Relaxed surfaces of Cd7PbF6Cl12 (P312)

Miller indices refer to the conventional cell with roughly a = 6.6 Å, c = 14.4 Å. A slab's termination, or an adsorbate's site, needn't be the most stable one. Unless it was free, the lattice is the bulk crystal's, which may come from another functional.

A (0001) slab (7 Cd, 12 Cl, 6 F and 1 Pb atoms), relaxed in r2SCAN+rVV10 with the first 6 atoms held:
26
Lattice="6.6234 0 0 -3.3117 5.736 0 0 0 26.1221" pbc="T T F"
Cd 2.203 0.002 11.749
Cd 5.52 1.907 11.749
Cd 2.212 3.827 11.749
Cl 0 0 13.144
Cl 3.312 1.912 13.135
Cl 0 3.824 13.107
Cl 0 0 7.215
Cl 3.312 1.912 7.215
Cl 0 3.824 7.211
Cd 4.415 0 8.615
Cd 1.104 1.912 8.615
Cd -2.208 3.824 8.615
F -1.101 1.915 9.449
F 2.204 3.824 9.449
F -1.102 5.732 9.449
F 4.419 0.007 10.915
F 1.108 1.906 10.915
F 4.408 3.824 10.915
Cl 1.112 2.048 16.099
Cl -2.095 3.749 16.099
Cl 0.982 5.675 16.099
Cd 3.312 1.912 17.547
Pb 0 3.824 17.562
Cl -1.126 2.059 19.021
Cl 2.091 3.731 19.021
Cl -0.965 5.682 19.021

A (0001) slab (14 Cd, 24 Cl, 12 F and 2 Pb atoms), relaxed in r2SCAN+rVV10 with the first 29 atoms held:
52
Lattice="6.6234 0 0 -3.3117 5.736 0 0 0 40.7218" pbc="T T F"
Cl 0 0 13.144
Cl 3.312 1.912 13.135
Cl 0 3.824 13.107
Cl 1.106 2.055 16.041
Cl -2.085 3.75 16.041
Cl 0.979 5.666 16.041
Cd 3.312 1.912 17.477
Pb 0 3.824 17.477
Cl -1.106 2.055 18.912
Cl 2.085 3.75 18.912
Cl -0.979 5.666 18.912
Cl 0 0 21.81
Cl 3.312 1.912 21.818
Cl 0 3.824 21.847
Cd 4.42 0.002 23.204
Cd 1.104 1.907 23.204
Cd 4.411 3.827 23.204
F 2.206 0.004 24.044
F 5.517 1.908 24.044
F 2.212 3.824 24.044
F 4.418 0.004 25.509
F 1.106 1.908 25.509
F 4.411 3.824 25.509
Cd 2.203 0.002 26.349
Cd 5.52 1.907 26.349
Cd 2.212 3.827 26.349
Cl 0 0 27.743
Cl 3.312 1.912 27.734
Cl 0 3.824 27.706
Cl 0 0 7.196
Cl 3.312 1.912 7.196
Cl 0 3.824 7.193
Cd 4.415 0 8.596
Cd 1.104 1.912 8.596
Cd -2.208 3.824 8.596
F -1.101 1.915 9.43
F 2.204 3.825 9.43
F -1.102 5.732 9.43
F 4.419 0.007 10.897
F 1.108 1.906 10.897
F 4.408 3.823 10.897
Cd 2.203 0.002 11.731
Cd 5.52 1.907 11.731
Cd 2.211 3.827 11.731
Cl 1.111 2.046 30.683
Cl -2.095 3.751 30.683
Cl 0.984 5.675 30.683
Cd 3.312 1.912 32.128
Pb 0 3.824 32.144
Cl -1.128 2.06 33.604
Cl 2.091 3.729 33.604
Cl -0.964 5.682 33.604
